Relaxed structures from a DFT study of the Ni vacancy on Al-terminated D513 Ni2Al3(10-10)

They can include metastable forms and reference structures, such as a clean host or a free molecule. Learned potentials proposed many of the starting structures, and made any amorphous part.

A slab (Al64Ni39), relaxed in r2SCAN with the first 40 atoms held:
103
Lattice="8.012 -9.7328 0 8.012 9.7328 0 0 0 23" pbc="T T F"
Ni 6.009 -5.578 6.5
Ni 10.015 -5.578 6.5
Al 6.009 -3.155 6.5
Al 10.015 -3.155 6.5
Ni 2.003 -0.711 6.5
Ni 6.009 -0.711 6.5
Ni 10.015 -0.711 6.5
Ni 14.021 -0.711 6.5
Al 2.003 1.711 6.5
Al 6.009 1.711 6.5
Al 10.015 1.711 6.5
Al 14.021 1.711 6.5
Ni 6.009 4.155 6.5
Ni 10.015 4.155 6.5
Al 6.009 6.578 6.5
Al 10.015 6.578 6.5
Al 4.006 -4.866 7.656
Al 8.012 -4.866 7.656
Al 0 0 7.656
Al 4.006 0 7.656
Al 8.012 0 7.656
Al 12.018 0 7.656
Al 4.006 4.866 7.656
Al 8.012 4.866 7.656
Al 6.009 -6.578 8.813
Al 10.015 -6.578 8.813
Ni 6.009 -4.155 8.813
Ni 10.015 -4.155 8.813
Al 2.003 -1.711 8.813
Al 6.009 -1.711 8.813
Al 10.015 -1.711 8.813
Al 14.021 -1.711 8.813
Ni 2.003 0.711 8.813
Ni 6.009 0.711 8.813
Ni 10.015 0.711 8.813
Ni 14.021 0.711 8.813
Al 6.009 3.155 8.813
Al 10.015 3.155 8.813
Ni 6.009 5.577 8.813
Ni 10.015 5.577 8.813
Al 8.02 -8.048 9.904
Al 4.004 -3.166 9.948
Al 8.018 -3.163 9.943
Al 12.012 -3.163 9.944
Al 3.998 1.685 9.904
Ni 8.011 4.152 9.948
Ni 12.018 4.152 9.948
Al 8.014 6.567 9.948
Ni 8.025 -5.58 9.958
Ni 4.007 -0.722 9.953
Ni 8.009 -0.712 9.95
Ni 12.021 -0.712 9.951
Al 8.014 1.706 9.951
Al 12.016 1.705 9.951
Ni 3.993 4.152 9.958
Ni 8.011 9.011 9.953
Al 5.989 -4.827 11.131
Al 2.003 -0.009 11.127
Al 6.006 0.032 11.141
Al 10.015 0.008 11.131
Al 14.024 0.032 11.141
Al 6.029 4.906 11.131
Al 10.015 4.858 11.141
Al 10.015 -4.862 11.194
Al 7.858 -6.626 12.114
Al 4.162 3.105 12.114
Al 4.01 -1.718 12.22
Al 7.99 -1.712 12.211
Al 12.039 -1.713 12.212
Al 7.982 3.157 12.217
Al 12.048 3.157 12.217
Al 8.008 8.015 12.22
Ni 8.022 -9 12.293
Ni 4.003 -4.138 12.304
Ni 7.998 -4.137 12.28
Ni 12.031 -4.138 12.283
Ni 3.996 0.731 12.293
Ni 8.016 0.733 12.295
Ni 12.014 0.733 12.295
Ni 8.015 5.595 12.303
Al 6.01 -3.122 13.448
Al 10.014 -3.087 13.356
Ni 10.015 -0.667 13.442
Al 2.004 1.786 13.359
Al 10.015 1.772 13.415
Al 6.009 6.611 13.448
Al 10.015 6.614 13.443
Ni 6.149 -5.552 13.473
Ni 2.003 -0.673 13.453
Ni 6.004 -0.681 13.463
Ni 14.026 -0.68 13.463
Al 6.035 1.74 13.477
Al 13.995 1.741 13.476
Ni 5.868 4.18 13.473
Ni 10.015 4.194 13.466
Al 8.647 -5.333 14.249
Al 11.359 -5.343 14.241
Al 3.999 -0.3 14.518
Al 8.018 -0.3 14.506
Al 12.012 -0.299 14.506
Al 7.94 4.535 14.506
Al 12.089 4.536 14.507
Al 8.019 9.433 14.518

A slab (Al64Ni39), relaxed in r2SCAN with the first 40 atoms held:
103
Lattice="8.012 -9.7328 0 8.012 9.7328 0 0 0 23" pbc="T T F"
Ni 6.009 -5.578 6.5
Ni 10.015 -5.578 6.5
Al 6.009 -3.155 6.5
Al 10.015 -3.155 6.5
Ni 2.003 -0.711 6.5
Ni 6.009 -0.711 6.5
Ni 10.015 -0.711 6.5
Ni 14.021 -0.711 6.5
Al 2.003 1.711 6.5
Al 6.009 1.711 6.5
Al 10.015 1.711 6.5
Al 14.021 1.711 6.5
Ni 6.009 4.155 6.5
Ni 10.015 4.155 6.5
Al 6.009 6.578 6.5
Al 10.015 6.578 6.5
Al 4.006 -4.866 7.656
Al 8.012 -4.866 7.656
Al 0 0 7.656
Al 4.006 0 7.656
Al 8.012 0 7.656
Al 12.018 0 7.656
Al 4.006 4.866 7.656
Al 8.012 4.866 7.656
Al 6.009 -6.578 8.813
Al 10.015 -6.578 8.813
Ni 6.009 -4.155 8.813
Ni 10.015 -4.155 8.813
Al 2.003 -1.711 8.813
Al 6.009 -1.711 8.813
Al 10.015 -1.711 8.813
Al 14.021 -1.711 8.813
Ni 2.003 0.711 8.813
Ni 6.009 0.711 8.813
Ni 10.015 0.711 8.813
Ni 14.021 0.711 8.813
Al 6.009 3.155 8.813
Al 10.015 3.155 8.813
Ni 6.009 5.577 8.813
Ni 10.015 5.577 8.813
Al 7.966 -8.059 9.903
Al 3.999 -3.181 9.904
Al 12.009 -3.159 9.937
Ni 12.022 -0.706 9.945
Al 4.052 1.691 9.918
Al 8.014 1.702 9.945
Al 12.011 1.709 9.945
Ni 8.006 4.143 9.946
Al 8.017 6.542 9.9
Ni 8.052 -5.594 9.997
Al 8.024 -3.17 9.985
Ni 4.005 -0.724 9.955
Ni 8.005 -0.721 9.961
Ni 3.968 4.143 9.984
Ni 12.024 4.151 9.954
Ni 8.01 8.994 9.95
Al 6.015 -4.805 11.145
Al 10.009 -0.01 11.138
Al 6.018 0.056 11.145
Al 14.005 0.074 11.137
Ni 1.987 2.317 11.097
Al 6.016 4.896 11.13
Al 10.007 4.855 11.124
Al 10.012 -4.823 11.212
Al 2 -0.143 11.201
Al 4.167 -1.754 12.114
Al 7.844 7.962 12.097
Al 7.871 -6.596 12.232
Al 12.093 -1.683 12.196
Al 7.991 3.158 12.219
Al 12.048 3.165 12.222
Ni 8.033 -9.005 12.269
Ni 3.977 -4.115 12.281
Ni 12.043 -4.093 12.26
Al 7.958 -1.703 12.25
Ni 8.009 0.744 12.294
Ni 12.004 0.74 12.288
Ni 3.968 0.773 12.272
Al 4.046 3.196 12.271
Ni 8.008 5.595 12.29
Ni 8.04 -4.149 12.433
Ni 6.032 -5.564 13.414
Al 10.068 -2.982 13.395
Al 10.017 1.789 13.433
Ni 10.021 4.21 13.443
Al 10.004 6.659 13.37
Al 6.017 -3.131 13.509
Ni 5.848 -0.664 13.489
Ni 14.18 -0.677 13.471
Ni 10.011 -0.609 13.47
Al 1.98 1.712 13.47
Al 13.982 1.732 13.484
Al 6 1.757 13.461
Ni 5.962 4.207 13.478
Al 6.007 6.624 13.496
Al 9.443 -5.431 14.038
Al 0.68 -0.552 14.24
Al 3.427 -0.483 14.283
Al 11.959 -4.895 14.52
Al 12.098 -0.304 14.496
Al 7.932 -0.245 14.505
Al 8.011 4.554 14.516
Al 12.05 4.559 14.513

A slab (Al64Ni39), relaxed in r2SCAN with the first 40 atoms held:
103
Lattice="8.012 -9.7328 0 8.012 9.7328 0 0 0 23" pbc="T T F"
Ni 6.009 -5.578 6.5
Ni 10.015 -5.578 6.5
Al 6.009 -3.155 6.5
Al 10.015 -3.155 6.5
Ni 2.003 -0.711 6.5
Ni 6.009 -0.711 6.5
Ni 10.015 -0.711 6.5
Ni 14.021 -0.711 6.5
Al 2.003 1.711 6.5
Al 6.009 1.711 6.5
Al 10.015 1.711 6.5
Al 14.021 1.711 6.5
Ni 6.009 4.155 6.5
Ni 10.015 4.155 6.5
Al 6.009 6.578 6.5
Al 10.015 6.578 6.5
Al 4.006 -4.866 7.656
Al 8.012 -4.866 7.656
Al 0 0 7.656
Al 4.006 0 7.656
Al 8.012 0 7.656
Al 12.018 0 7.656
Al 4.006 4.866 7.656
Al 8.012 4.866 7.656
Al 6.009 -6.578 8.813
Al 10.015 -6.578 8.813
Ni 6.009 -4.155 8.813
Ni 10.015 -4.155 8.813
Al 2.003 -1.711 8.813
Al 6.009 -1.711 8.813
Al 10.015 -1.711 8.813
Al 14.021 -1.711 8.813
Ni 2.003 0.711 8.813
Ni 6.009 0.711 8.813
Ni 10.015 0.711 8.813
Ni 14.021 0.711 8.813
Al 6.009 3.155 8.813
Al 10.015 3.155 8.813
Ni 6.009 5.577 8.813
Ni 10.015 5.577 8.813
Al 4.004 -3.166 9.947
Ni 4.007 -0.719 9.95
Al 8.014 6.567 9.947
Ni 8.011 9.014 9.95
Al 8.021 -8.034 9.957
Ni 8.018 -5.587 9.959
Al 8.02 -3.17 9.961
Al 12.01 -3.17 9.961
Ni 8.008 -0.721 9.951
Ni 12.022 -0.721 9.951
Al 3.997 1.698 9.957
Al 8.012 1.704 9.951
Al 12.018 1.704 9.951
Ni 4 4.146 9.958
Ni 8.005 4.154 9.96
Ni 12.025 4.154 9.96
Al 6.021 -4.831 11.114
Al 10.015 -4.821 11.094
Al 2.003 -0.022 11.13
Al 6.006 0.015 11.13
Al 10.015 -0.009 11.119
Al 14.024 0.015 11.13
Al 5.997 4.902 11.114
Al 10.015 4.879 11.104
Al 4.02 -1.736 12.213
Al 7.977 -1.72 12.218
Al 12.053 -1.72 12.218
Al 7.98 3.163 12.24
Al 12.05 3.163 12.24
Al 7.998 7.997 12.212
Ni 8.017 -9.024 12.302
Al 7.959 -6.598 12.259
Ni 3.993 -4.146 12.31
Ni 4.001 0.709 12.302
Ni 8.018 0.727 12.274
Ni 12.012 0.728 12.274
Al 4.059 3.135 12.259
Ni 8.025 5.587 12.31
Ni 8.061 -4.18 12.37
Ni 11.969 -4.18 12.371
Ni 6.055 -5.58 13.335
Ni 5.963 4.153 13.336
Al 6.026 -3.146 13.44
Al 10.015 -2.965 13.37
Ni 6.011 -0.695 13.45
Ni 14.019 -0.695 13.45
Ni 10.015 -0.622 13.445
Al 2.003 1.643 13.391
Al 6.03 1.725 13.424
Al 13.999 1.725 13.424
Al 10.015 1.762 13.371
Ni 10.015 4.18 13.416
Al 5.992 6.587 13.441
Al 10.015 6.604 13.412
Ni 2.003 -0.731 13.461
Al 10.015 -5.468 13.688
Al 4.008 -0.35 14.515
Al 8.014 -0.267 14.502
Al 12.017 -0.267 14.502
Al 8.01 9.383 14.515
Al 7.828 4.57 14.587
Al 12.202 4.569 14.587
Al 10.015 4.209 15.803

A slab (Al64Ni39), relaxed in r2SCAN with the first 40 atoms held:
103
Lattice="8.012 -9.7328 0 8.012 9.7328 0 0 0 23" pbc="T T F"
Ni 6.009 -5.578 6.5
Ni 10.015 -5.578 6.5
Al 6.009 -3.155 6.5
Al 10.015 -3.155 6.5
Ni 2.003 -0.711 6.5
Ni 6.009 -0.711 6.5
Ni 10.015 -0.711 6.5
Ni 14.021 -0.711 6.5
Al 2.003 1.711 6.5
Al 6.009 1.711 6.5
Al 10.015 1.711 6.5
Al 14.021 1.711 6.5
Ni 6.009 4.155 6.5
Ni 10.015 4.155 6.5
Al 6.009 6.578 6.5
Al 10.015 6.578 6.5
Al 4.006 -4.866 7.656
Al 8.012 -4.866 7.656
Al 0 0 7.656
Al 4.006 0 7.656
Al 8.012 0 7.656
Al 12.018 0 7.656
Al 4.006 4.866 7.656
Al 8.012 4.866 7.656
Al 6.009 -6.578 8.813
Al 10.015 -6.578 8.813
Ni 6.009 -4.155 8.813
Ni 10.015 -4.155 8.813
Al 2.003 -1.711 8.813
Al 6.009 -1.711 8.813
Al 10.015 -1.711 8.813
Al 14.021 -1.711 8.813
Ni 2.003 0.711 8.813
Ni 6.009 0.711 8.813
Ni 10.015 0.711 8.813
Ni 14.021 0.711 8.813
Al 6.009 3.155 8.813
Al 10.015 3.155 8.813
Ni 6.009 5.577 8.813
Ni 10.015 5.577 8.813
Al 4.002 -3.152 9.949
Al 12.012 -3.169 9.94
Ni 8.009 -0.727 9.948
Ni 12.016 -0.716 9.946
Al 4.014 1.698 9.945
Al 8.011 1.699 9.946
Al 12.014 1.707 9.942
Al 8.022 -8.042 9.95
Ni 8.005 -5.585 9.968
Al 8.022 -3.178 9.969
Ni 3.997 -0.71 9.968
Ni 4.003 4.146 9.95
Ni 8.009 4.152 9.951
Ni 12.02 4.164 9.959
Al 8.015 6.571 9.961
Ni 8.019 9.003 9.969
Al 10.008 -4.891 11.137
Al 6.011 -4.831 11.133
Al 6.005 0.023 11.127
Al 10.003 -0.007 11.122
Al 14.01 0.037 11.116
Al 2.005 0.101 11.109
Al 6.015 4.884 11.128
Al 10.008 4.852 11.126
Al 7.853 -6.648 12.221
Al 8.009 -1.741 12.22
Al 12.057 -1.712 12.2
Al 7.997 3.141 12.209
Al 4.016 3.156 12.186
Al 12.04 3.156 12.217
Ni 7.972 -9.08 12.338
Ni 3.981 -4.107 12.291
Ni 12.019 -4.148 12.272
Al 4.052 -1.693 12.267
Ni 8.011 0.716 12.29
Ni 11.984 0.73 12.266
Ni 8.012 5.594 12.314
Al 7.948 8.01 12.281
Ni 8.052 -4.195 12.396
Ni 4.015 0.691 12.359
Ni 1.926 2.006 12.837
Ni 6.016 -5.584 13.386
Al 6.033 -3.162 13.448
Al 10.054 -3.047 13.38
Ni 6.057 -0.738 13.416
Ni 10.033 -0.66 13.435
Ni 14.028 -0.714 13.37
Al 6.027 1.708 13.437
Al 10.017 1.755 13.413
Ni 10.02 4.164 13.444
Al 5.976 6.599 13.444
Al 10.019 6.567 13.388
Al 13.961 1.7 13.475
Ni 5.969 4.163 13.456
Al 1.867 -0.296 13.725
Al 9.62 -5.583 13.81
Al 8.04 -0.302 14.511
Al 12.059 -0.317 14.495
Al 8.013 4.516 14.512
Al 12.052 4.531 14.509
Al 3.436 2.088 14.616
Al 4.028 4.806 14.587
Al 4.29 -0.356 14.82

A slab (Al64Ni39), relaxed in r2SCAN with the first 40 atoms held:
103
Lattice="8.012 -9.7328 0 8.012 9.7328 0 0 0 23" pbc="T T F"
Ni 6.009 -5.578 6.5
Ni 10.015 -5.578 6.5
Al 6.009 -3.155 6.5
Al 10.015 -3.155 6.5
Ni 2.003 -0.711 6.5
Ni 6.009 -0.711 6.5
Ni 10.015 -0.711 6.5
Ni 14.021 -0.711 6.5
Al 2.003 1.711 6.5
Al 6.009 1.711 6.5
Al 10.015 1.711 6.5
Al 14.021 1.711 6.5
Ni 6.009 4.155 6.5
Ni 10.015 4.155 6.5
Al 6.009 6.578 6.5
Al 10.015 6.578 6.5
Al 4.006 -4.866 7.656
Al 8.012 -4.866 7.656
Al 0 0 7.656
Al 4.006 0 7.656
Al 8.012 0 7.656
Al 12.018 0 7.656
Al 4.006 4.866 7.656
Al 8.012 4.866 7.656
Al 6.009 -6.578 8.813
Al 10.015 -6.578 8.813
Ni 6.009 -4.155 8.813
Ni 10.015 -4.155 8.813
Al 2.003 -1.711 8.813
Al 6.009 -1.711 8.813
Al 10.015 -1.711 8.813
Al 14.021 -1.711 8.813
Ni 2.003 0.711 8.813
Ni 6.009 0.711 8.813
Ni 10.015 0.711 8.813
Ni 14.021 0.711 8.813
Al 6.009 3.155 8.813
Al 10.015 3.155 8.813
Ni 6.009 5.577 8.813
Ni 10.015 5.577 8.813
Al 8.017 -8.028 9.95
Al 4.007 -3.169 9.941
Al 8.015 -3.165 9.929
Ni 4.009 -0.722 9.948
Ni 8.01 -0.715 9.944
Al 3.996 1.693 9.938
Al 8.015 1.703 9.945
Al 12.019 1.699 9.945
Ni 12.019 4.149 9.941
Ni 8.011 4.153 9.95
Al 8.013 6.571 9.942
Ni 8.021 -5.584 9.964
Al 12.012 -3.172 9.966
Ni 12.023 -0.725 9.957
Ni 3.998 4.148 9.975
Ni 8.011 9.024 9.953
Al 6.002 -4.855 11.122
Al 10.017 -4.837 11.143
Al 2.006 -0.021 11.125
Al 6.011 0.033 11.131
Al 10.02 0.002 11.127
Al 14.026 0.017 11.138
Al 6.008 4.909 11.13
Al 10.021 4.869 11.128
Al 7.965 -6.575 12.233
Al 4.011 -1.731 12.201
Al 7.974 -1.706 12.187
Al 12.045 -1.723 12.232
Al 4.16 3.109 12.203
Al 7.986 3.154 12.207
Al 12.028 3.151 12.203
Al 8.006 8.012 12.214
Ni 8.024 -8.993 12.308
Ni 4.018 -4.147 12.294
Ni 8.015 -4.138 12.272
Ni 4.012 0.709 12.296
Ni 8.025 0.725 12.285
Ni 12.02 0.732 12.289
Ni 8.025 5.602 12.284
Ni 11.975 -4.186 12.398
Al 5.999 -3.116 13.428
Al 9.975 -3.004 13.363
Ni 10.021 -0.638 13.447
Al 2.016 1.661 13.365
Al 14.009 1.745 13.435
Al 10.012 1.774 13.405
Ni 5.987 4.157 13.394
Ni 10.003 4.186 13.439
Al 6.013 6.597 13.447
Al 10.02 6.599 13.422
Ni 6.034 -5.545 13.457
Ni 2.008 -0.724 13.454
Ni 6.01 -0.693 13.45
Ni 14.025 -0.685 13.46
Al 6.063 1.722 13.463
Al 10.477 -5.485 13.913
Al 8.004 -4.98 14.54
Al 4.007 -0.343 14.513
Al 8.018 -0.317 14.503
Al 12.02 -0.265 14.509
Al 7.97 4.536 14.505
Al 12.009 4.534 14.508
Al 8.02 9.4 14.518
